Relaxed point defects in GaInN2 (C222)

Each is one defect in a periodic cell, named by the atoms that it adds and removes. Nearby atoms may have rearranged, and its site needn't be the most stable one. Unless it was free, the lattice is the bulk crystal's, which may come from another functional.

One interstitial Ga atom (Ga79In78N156, charge +1), loosely relaxed in r2SCAN:
313
Lattice="0 0 9.4904 -14.2358 0 0 -7.1179 -30.8288 0" pbc="T T T"
Ga -18.985 -28.6 0.002
Ga -14.24 -28.6 0.003
Ga -9.496 -28.601 0.001
In -16.611 -26.374 0.004
In -11.868 -26.374 0.001
In -7.124 -26.375 0.001
Ga -18.987 -24.153 0.004
Ga -14.237 -24.146 0.001
Ga -16.623 -21.934 0.01
Ga -7.116 -21.912 -0.001
In -4.756 -19.411 0.006
In -7.106 -11.426 0.002
Ga -14.239 -8.891 0.001
Ga -9.478 -8.907 0.007
Ga -4.747 -8.921 0.001
Ga -11.861 -6.673 0.001
Ga -7.114 -6.677 0.004
Ga -2.379 -6.676 0.001
In -14.24 -4.453 0
In -9.491 -4.449 0.002
In -4.748 -4.449 0.002
Ga -11.868 -2.226 0.002
Ga -7.122 -2.224 0.002
Ga -2.375 -2.225 0.001
Ga -9.495 0.002 0.004
Ga -4.75 0.001 0.001
Ga -0.004 0.003 0.002
In -14.245 -19.49 0.09
In -9.448 -14.067 0.051
In -11.857 -11.377 0.057
In -16.735 -16.746 0.156
N -20.255 -29.643 1.105
N -15.509 -29.645 1.107
N -10.764 -29.645 1.104
N -17.717 -23.111 1.112
N -12.965 -23.08 1.098
N -8.214 -23.106 1.092
N -10.723 -20.774 1.05
N -6.01 -20.741 1.109
N -8.212 -18.082 1.09
N -15.358 -10.072 1.082
N -10.58 -10.072 1.135
N -5.851 -10.098 1.109
N -13.135 -7.719 1.104
N -8.383 -7.727 1.108
N -3.65 -7.729 1.098
N -10.6 -1.18 1.106
N -5.852 -1.18 1.106
N -1.107 -1.18 1.105
N -15.53 -20.782 1.158
N -13.057 -18.057 1.192
N -15.363 -15.417 1.172
N -10.725 -15.417 1.171
N -5.924 -15.41 1.17
N -13.037 -12.792 1.195
N -8.264 -12.754 1.229
N -3.572 -12.758 1.159
N -17.88 -27.553 1.273
N -13.136 -27.551 1.271
N -8.394 -27.552 1.271
N -15.338 -25.185 1.272
N -10.597 -25.183 1.27
N -5.851 -25.196 1.273
N -17.892 -18.091 1.291
N -15.51 -5.638 1.271
N -10.759 -5.637 1.274
N -6.016 -5.633 1.274
N -12.97 -3.277 1.271
N -8.224 -3.271 1.273
N -3.478 -3.272 1.272
In -9.357 -16.724 2.209
In -11.857 -19.488 2.274
In -16.633 -14.088 2.316
In -14.228 -11.373 2.312
Ga -16.612 -28.601 2.375
Ga -11.867 -28.602 2.372
Ga -7.122 -28.599 2.375
Ga -18.983 -26.377 2.376
Ga -14.238 -26.373 2.374
Ga -9.495 -26.372 2.373
Ga -16.612 -24.154 2.379
Ga -7.116 -24.151 2.373
Ga -11.863 -24.142 2.372
In -18.984 -21.929 2.377
In -14.239 -21.95 2.406
In -9.478 -21.943 2.36
In -16.63 -19.421 2.39
In -7.107 -19.405 2.364
In -14.205 -16.724 2.408
In -4.804 -16.72 2.449
In -11.87 -14.102 2.414
In -7.094 -14.095 2.404
In -9.471 -11.413 2.379
In -4.747 -11.427 2.367
In -11.853 -8.867 2.378
In -7.113 -8.904 2.374
In -2.381 -8.891 2.368
Ga -14.241 -6.674 2.377
Ga -9.484 -6.674 2.376
Ga -4.75 -6.678 2.373
Ga -11.865 -4.452 2.375
Ga -2.377 -4.451 2.374
Ga -7.12 -4.449 2.375
Ga -14.24 -2.227 2.372
Ga -9.495 -2.224 2.375
Ga -4.749 -2.225 2.375
In -11.868 0.003 2.376
In -7.122 0.001 2.377
In -2.377 0.002 2.375
N -10.414 -18.274 3.301
N -20.089 -27.552 3.48
N -15.339 -27.552 3.477
N -10.597 -27.552 3.474
N -17.874 -25.199 3.481
N -13.135 -25.183 3.475
N -8.393 -25.185 3.475
N -15.393 -18.078 3.518
N -15.51 -12.663 3.456
N -10.706 -12.737 3.544
N -12.967 -5.639 3.479
N -8.22 -5.633 3.481
N -3.48 -5.637 3.475
N -10.764 -3.274 3.478
N -6.018 -3.271 3.478
N -1.274 -3.273 3.477
N -17.716 -29.643 3.646
N -12.969 -29.644 3.645
N -8.225 -29.644 3.644
N -10.765 -23.08 3.645
N -6.005 -23.112 3.646
N -8.181 -20.777 3.612
N -12.966 -20.698 3.644
N -5.976 -18.067 3.599
N -17.749 -15.408 3.58
N -8.351 -15.418 3.576
N -5.915 -12.764 3.571
N -13.135 -10.081 3.619
N -3.658 -10.079 3.625
N -15.342 -7.73 3.643
N -5.852 -7.728 3.646
N -13.138 -1.181 3.643
N -8.393 -1.181 3.646
N -3.646 -1.18 3.645
N -15.514 -23.105 3.662
N -17.729 -20.734 3.656
N -8.374 -10.094 3.65
N -10.582 -7.72 3.655
N -13.012 -15.46 3.793
In -11.511 -17.013 4.416
Ga -18.985 -28.6 4.749
Ga -14.239 -28.602 4.748
Ga -9.495 -28.6 4.746
In -11.867 -26.378 4.742
In -7.121 -26.37 4.747
Ga -18.972 -24.153 4.746
Ga -9.492 -24.144 4.744
Ga -16.609 -21.905 4.745
Ga -11.864 -21.898 4.746
Ga -7.092 -21.928 4.744
In -14.229 -19.363 4.742
In -4.748 -19.389 4.746
In -16.538 -16.743 4.716
In -9.553 -14.078 4.735
In -14.307 -13.808 4.657
In -11.84 -11.358 4.725
In -7.119 -11.438 4.744
Ga -14.24 -8.907 4.741
Ga -9.475 -8.904 4.746
Ga -4.76 -8.916 4.744
Ga -7.116 -6.674 4.748
Ga -2.381 -6.68 4.744
In -14.24 -4.451 4.745
In -9.493 -4.449 4.749
In -4.748 -4.449 4.747
Ga -11.868 -2.226 4.746
Ga -7.122 -2.225 4.748
Ga -2.376 -2.224 4.747
Ga -9.496 0.002 4.748
Ga -4.749 0.002 4.747
Ga -0.004 0.002 4.747
In -16.608 -26.383 4.753
Ga -14.238 -24.151 4.753
In -9.399 -19.5 4.758
In -7.163 -16.75 4.784
In -4.716 -14.07 4.763
In -16.644 -11.366 4.751
Ga -11.862 -6.675 4.75
N -10.764 -29.644 5.85
N -12.964 -23.086 5.842
N -8.222 -23.09 5.845
N -15.477 -20.71 5.846
N -13.134 -7.733 5.847
N -3.655 -7.73 5.843
N -20.255 -29.645 5.851
N -15.509 -29.645 5.851
N -17.705 -23.09 5.851
N -10.776 -20.703 5.859
N -6.008 -20.724 5.852
N -17.731 -18.058 5.909
N -13.053 -17.857 5.933
Ga -13.044 -15.782 5.916
N -15.177 -15.45 5.933
N -10.91 -15.461 5.899
N -5.926 -15.414 5.915
N -8.344 -12.776 5.922
N -13.032 -12.688 5.945
N -15.349 -10.077 5.853
N -10.588 -10.072 5.862
N -5.852 -10.112 5.853
N -8.38 -7.729 5.853
N -10.599 -1.181 5.85
N -5.852 -1.18 5.851
N -1.107 -1.18 5.85
N -17.883 -27.553 6.021
N -13.136 -27.551 6.016
N -8.391 -27.552 6.014
N -15.339 -25.19 6.02
N -10.596 -25.19 6.008
N -5.849 -25.186 6.018
N -8.373 -18.062 5.965
N -3.496 -12.771 5.951
N -15.51 -5.639 6.014
N -10.759 -5.638 6.021
N -6.016 -5.634 6.019
N -12.97 -3.275 6.016
N -8.224 -3.271 6.019
N -3.478 -3.273 6.017
Ga -16.613 -28.602 7.122
Ga -11.868 -28.602 7.119
Ga -7.121 -28.599 7.119
Ga -18.984 -26.373 7.122
Ga -14.239 -26.376 7.121
Ga -9.498 -26.378 7.115
Ga -11.864 -24.152 7.108
Ga -7.128 -24.153 7.12
Ga -16.61 -24.147 7.12
In -19.013 -21.953 7.117
In -14.239 -21.928 7.115
In -9.491 -21.923 7.119
In -16.698 -19.501 7.107
In -11.871 -19.365 7.12
In -7.109 -19.393 7.116
In -9.551 -16.724 7.135
In -4.692 -16.727 7.068
In -16.537 -14.095 7.116
In -7.136 -14.093 7.089
In -14.244 -11.358 7.144
In -9.443 -11.369 7.11
In -4.737 -11.434 7.115
In -11.855 -8.881 7.127
In -7.098 -8.894 7.12
In -2.386 -8.884 7.124
Ga -14.237 -6.676 7.116
Ga -9.483 -6.677 7.122
Ga -4.748 -6.675 7.121
Ga -11.864 -4.451 7.119
Ga -2.375 -4.451 7.118
Ga -7.12 -4.449 7.121
Ga -14.24 -2.226 7.118
Ga -9.495 -2.224 7.12
Ga -4.749 -2.225 7.12
In -11.868 0.002 7.121
In -7.122 0.001 7.122
In -2.377 0.003 7.12
In -11.77 -13.845 7.203
In -14.582 -16.971 7.437
N -13.072 -15.459 8.071
N -20.088 -27.551 8.224
N -15.342 -27.552 8.224
N -10.6 -27.552 8.222
N -17.879 -25.187 8.223
N -13.134 -25.185 8.219
N -8.397 -25.195 8.217
N -5.855 -18.071 8.235
N -12.966 -5.638 8.22
N -8.218 -5.635 8.226
N -3.477 -5.634 8.22
N -10.764 -3.273 8.223
N -6.018 -3.271 8.224
N -1.273 -3.273 8.221
N -10.682 -18.076 8.316
N -17.738 -15.418 8.294
N -8.337 -15.409 8.29
N -5.962 -12.761 8.264
N -15.404 -12.739 8.295
N -17.716 -29.645 8.391
N -12.97 -29.644 8.39
N -8.224 -29.643 8.389
N -15.507 -23.091 8.39
N -10.762 -23.105 8.37
N -6.031 -23.112 8.396
N -17.76 -20.781 8.405
N -12.979 -20.709 8.369
N -8.21 -20.736 8.366
N -10.595 -12.666 8.386
N -13.11 -10.076 8.407
N -8.359 -10.079 8.397
N -3.643 -10.097 8.375
N -15.339 -7.722 8.386
N -10.583 -7.726 8.398
N -5.841 -7.727 8.395
N -13.138 -1.181 8.389
N -8.393 -1.18 8.391
N -3.646 -1.181 8.389
N -15.65 -18.263 8.526
In -7.046 -16.741 9.402
In -14.215 -14.078 9.44
In -4.758 -14.071 9.447
Ga -9.49 -24.151 9.486
Ga -11.858 -21.924 9.459
In -9.463 -19.412 9.471
In -11.887 -16.748 9.45
In -16.618 -11.417 9.482

One interstitial Ga atom (Ga79In78N156, charge +2, atomic moments summing to 0.7 μB), loosely relaxed in r2SCAN:
313
Lattice="0 0 9.4904 -14.2358 0 0 -7.1179 -30.8288 0" pbc="T T T"
Ga -18.981 -28.608 0.002
Ga -14.236 -28.606 0.002
Ga -9.492 -28.607 0.003
In -16.609 -26.384 0.002
In -11.864 -26.387 0.004
In -7.117 -26.387 0.002
Ga -14.237 -24.156 0.004
Ga -9.489 -24.162 0.002
Ga -11.87 -21.914 0.012
In -14.226 -19.421 0.027
In -7.012 -16.752 0.001
In -4.755 -14.049 0.03
In -7.114 -11.413 0.018
Ga -14.239 -8.917 0.001
Ga -9.491 -8.91 0.001
Ga -4.745 -8.916 0.002
Ga -11.866 -6.679 0.002
Ga -7.118 -6.678 0.002
Ga -2.376 -6.681 0.002
In -14.239 -4.455 0.002
In -9.493 -4.452 0.001
In -4.747 -4.453 0.003
Ga -11.867 -2.23 0.002
Ga -7.12 -2.23 0.002
Ga -2.375 -2.229 0.002
Ga -9.492 -0.004 0.002
Ga -4.747 -0.004 0.002
Ga -0.002 -0.004 0.001
N -20.251 -29.648 1.105
N -15.506 -29.647 1.105
N -10.761 -29.648 1.106
N -17.704 -23.1 1.097
N -12.963 -23.094 1.107
N -8.211 -23.094 1.087
N -15.496 -20.743 1.11
N -10.753 -20.729 1.145
N -6.005 -20.735 1.093
N -8.261 -18.112 1.126
N -15.41 -15.395 1.13
N -10.735 -15.363 1.101
N -15.348 -10.092 1.105
N -10.607 -10.095 1.094
N -5.855 -10.094 1.115
N -13.14 -7.733 1.099
N -8.393 -7.734 1.102
N -3.649 -7.735 1.102
N -10.596 -1.185 1.104
N -5.851 -1.183 1.105
N -1.105 -1.184 1.105
N -17.802 -18.088 1.155
N -5.932 -15.412 1.237
N -8.299 -12.757 1.244
N -13.038 -12.747 1.172
N -3.551 -12.744 1.2
N -17.879 -27.554 1.272
N -13.133 -27.555 1.274
N -8.389 -27.553 1.272
N -15.336 -25.192 1.272
N -10.592 -25.189 1.274
N -5.846 -25.188 1.268
N -13.05 -18.071 1.252
N -15.508 -5.644 1.273
N -10.762 -5.642 1.272
N -6.018 -5.642 1.273
N -12.969 -3.279 1.272
N -8.223 -3.277 1.272
N -3.477 -3.277 1.273
In -9.491 -16.722 2.049
In -16.62 -19.421 2.349
In -14.303 -16.725 2.345
In -4.671 -16.735 2.345
In -16.584 -14.072 2.344
Ga -16.61 -28.607 2.375
Ga -11.863 -28.608 2.375
Ga -7.117 -28.607 2.373
Ga -18.979 -26.381 2.374
Ga -14.235 -26.383 2.375
Ga -9.49 -26.383 2.375
Ga -16.604 -24.156 2.371
Ga -11.866 -24.158 2.374
Ga -7.111 -24.157 2.37
In -9.488 -21.975 2.364
In -18.974 -21.942 2.36
In -14.232 -21.935 2.376
In -11.854 -19.399 2.397
In -7.089 -19.423 2.364
In -11.893 -14.066 2.368
In -7.123 -14.095 2.399
In -14.234 -11.407 2.356
In -9.493 -11.373 2.37
In -4.746 -11.413 2.372
In -11.867 -8.888 2.366
In -7.114 -8.885 2.373
In -2.377 -8.895 2.372
Ga -14.24 -6.68 2.376
Ga -9.493 -6.68 2.374
Ga -4.746 -6.678 2.374
Ga -11.867 -4.456 2.375
Ga -7.12 -4.456 2.375
Ga -2.375 -4.456 2.375
Ga -14.239 -2.231 2.373
Ga -9.493 -2.229 2.374
Ga -4.749 -2.229 2.374
In -11.865 -0.006 2.375
In -7.12 -0.004 2.376
In -2.374 -0.006 2.376
N -20.084 -27.553 3.477
N -15.339 -27.554 3.478
N -10.594 -27.552 3.48
N -17.873 -25.19 3.476
N -13.131 -25.191 3.48
N -8.387 -25.185 3.473
N -15.432 -18.076 3.536
N -5.837 -18.123 3.511
N -13.128 -15.364 3.533
N -15.443 -12.728 3.533
N -10.716 -12.723 3.525
N -12.968 -5.644 3.477
N -8.223 -5.643 3.478
N -3.478 -5.641 3.478
N -10.763 -3.278 3.477
N -6.018 -3.279 3.477
N -1.272 -3.278 3.477
N -17.713 -29.647 3.644
N -12.967 -29.646 3.645
N -8.222 -29.646 3.644
N -15.498 -23.099 3.645
N -6.007 -23.098 3.639
N -17.699 -20.755 3.624
N -8.197 -20.761 3.609
N -12.955 -20.714 3.649
N -10.58 -17.934 3.629
N -8.387 -15.546 3.642
N -17.765 -15.405 3.551
N -5.951 -12.77 3.561
N -13.136 -10.086 3.627
N -8.377 -10.089 3.644
N -3.646 -10.094 3.637
N -15.342 -7.736 3.646
N -10.593 -7.736 3.643
N -5.846 -7.732 3.649
N -13.136 -1.185 3.644
N -8.39 -1.185 3.644
N -3.645 -1.185 3.644
N -10.763 -23.098 3.651
Ga -18.981 -28.607 4.747
Ga -14.236 -28.606 4.748
Ga -9.492 -28.608 4.748
In -16.608 -26.387 4.749
In -7.118 -26.386 4.746
Ga -18.975 -24.161 4.745
Ga -14.237 -24.16 4.748
Ga -9.489 -24.16 4.747
Ga -16.605 -21.933 4.745
Ga -11.879 -21.935 4.745
Ga -7.095 -21.936 4.747
In -9.488 -19.583 4.743
In -14.295 -19.442 4.73
In -16.607 -16.75 4.742
In -12.184 -16.75 4.746
In -6.794 -16.751 4.737
Ga -9.489 -16.743 4.741
In -4.678 -14.028 4.725
In -9.487 -13.89 4.739
In -16.606 -11.394 4.743
In -11.889 -11.385 4.747
In -7.087 -11.384 4.741
Ga -14.239 -8.91 4.746
Ga -9.491 -8.908 4.747
Ga -4.742 -8.909 4.747
Ga -11.865 -6.68 4.746
Ga -7.119 -6.68 4.748
Ga -2.375 -6.679 4.747
In -14.239 -4.455 4.747
In -9.493 -4.452 4.747
In -4.748 -4.453 4.748
Ga -11.867 -2.23 4.747
Ga -7.12 -2.23 4.747
Ga -2.375 -2.229 4.747
Ga -9.492 -0.004 4.747
Ga -4.747 -0.005 4.747
Ga -0.002 -0.005 4.747
In -11.863 -26.385 4.752
In -4.679 -19.444 4.758
In -14.298 -14.025 4.757
N -20.252 -29.648 5.849
N -17.714 -23.098 5.845
N -8.213 -23.098 5.841
N -6.02 -20.714 5.841
N -10.588 -15.549 5.842
N -10.602 -10.09 5.849
N -13.138 -7.732 5.846
N -3.643 -7.735 5.849
N -10.596 -1.184 5.849
N -5.852 -1.184 5.85
N -1.105 -1.184 5.85
N -15.506 -29.648 5.851
N -10.761 -29.648 5.851
N -12.968 -23.097 5.852
N -15.51 -20.754 5.863
N -10.776 -20.76 5.88
N -17.777 -18.076 5.948
N -8.395 -17.934 5.855
N -15.445 -15.405 5.93
N -5.849 -15.365 5.949
N -13.028 -12.768 5.925
N -15.336 -10.094 5.854
N -5.844 -10.086 5.865
N -8.391 -7.737 5.85
N -17.88 -27.555 6.017
N -13.134 -27.553 6.019
N -8.389 -27.553 6.016
N -15.339 -25.19 6.017
N -10.592 -25.185 6.022
N -5.847 -25.191 6.014
N -13.135 -18.122 5.975
N -8.261 -12.726 5.96
N -3.536 -12.73 5.951
N -15.508 -5.643 6.018
N -10.762 -5.644 6.017
N -6.017 -5.644 6.019
N -12.968 -3.279 6.017
N -8.223 -3.278 6.017
N -3.478 -3.277 6.018
Ga -16.609 -28.607 7.12
Ga -11.864 -28.608 7.12
Ga -7.118 -28.607 7.118
Ga -18.981 -26.383 7.119
Ga -14.237 -26.381 7.121
Ga -9.49 -26.383 7.121
Ga -16.609 -24.156 7.12
Ga -11.867 -24.156 7.123
Ga -7.112 -24.16 7.12
In -9.49 -21.976 7.127
In -18.98 -21.935 7.114
In -14.238 -21.942 7.129
In -16.59 -19.42 7.136
In -11.888 -19.424 7.121
In -7.123 -19.398 7.091
In -14.305 -16.734 7.136
In -4.674 -16.726 7.137
In -16.627 -14.073 7.138
In -11.853 -14.094 7.082
In -7.085 -14.07 7.117
In -14.234 -11.413 7.115
In -9.482 -11.376 7.118
In -4.744 -11.408 7.13
In -11.868 -8.885 7.119
In -7.114 -8.889 7.125
In -2.369 -8.894 7.121
Ga -14.239 -6.679 7.121
Ga -9.492 -6.68 7.12
Ga -4.744 -6.68 7.12
Ga -11.866 -4.456 7.12
Ga -7.12 -4.455 7.12
Ga -2.375 -4.456 7.12
Ga -14.239 -2.231 7.119
Ga -9.493 -2.229 7.119
Ga -4.749 -2.229 7.12
In -11.865 -0.005 7.12
In -7.12 -0.005 7.122
In -2.374 -0.005 7.121
In -9.486 -16.723 7.439
N -20.085 -27.554 8.223
N -15.339 -27.553 8.223
N -10.594 -27.553 8.224
N -17.878 -25.191 8.22
N -13.132 -25.189 8.225
N -8.387 -25.189 8.221
N -5.924 -18.072 8.234
N -13.043 -15.412 8.244
N -10.681 -12.758 8.243
N -12.967 -5.643 8.223
N -8.223 -5.642 8.222
N -3.477 -5.642 8.223
N -10.763 -3.277 8.222
N -6.017 -3.279 8.223
N -1.273 -3.278 8.223
N -8.224 -20.729 8.344
N -15.405 -18.088 8.329
N -15.431 -12.743 8.286
N -5.942 -12.749 8.311
N -17.712 -29.647 8.389
N -12.967 -29.647 8.39
N -8.222 -29.646 8.389
N -15.508 -23.1 8.394
N -10.767 -23.095 8.406
N -6.015 -23.093 8.384
N -17.715 -20.741 8.377
N -12.971 -20.735 8.396
N -10.719 -18.112 8.361
N -8.242 -15.365 8.387
N -3.566 -15.395 8.35
N -13.129 -10.094 8.376
N -8.375 -10.096 8.397
N -3.636 -10.091 8.385
N -15.336 -7.735 8.393
N -10.591 -7.734 8.391
N -5.845 -7.733 8.395
N -13.136 -1.185 8.388
N -8.39 -1.185 8.39
N -3.645 -1.185 8.389
Ga -18.976 -24.155 9.488
Ga -16.606 -21.919 9.489
Ga -7.108 -21.914 9.479
In -9.49 -19.472 9.488
In -4.75 -19.42 9.46
In -16.606 -16.751 9.485
In -11.966 -16.749 9.485
In -14.22 -14.048 9.451
In -9.488 -13.992 9.489
In -16.609 -11.41 9.488
In -11.863 -11.412 9.468
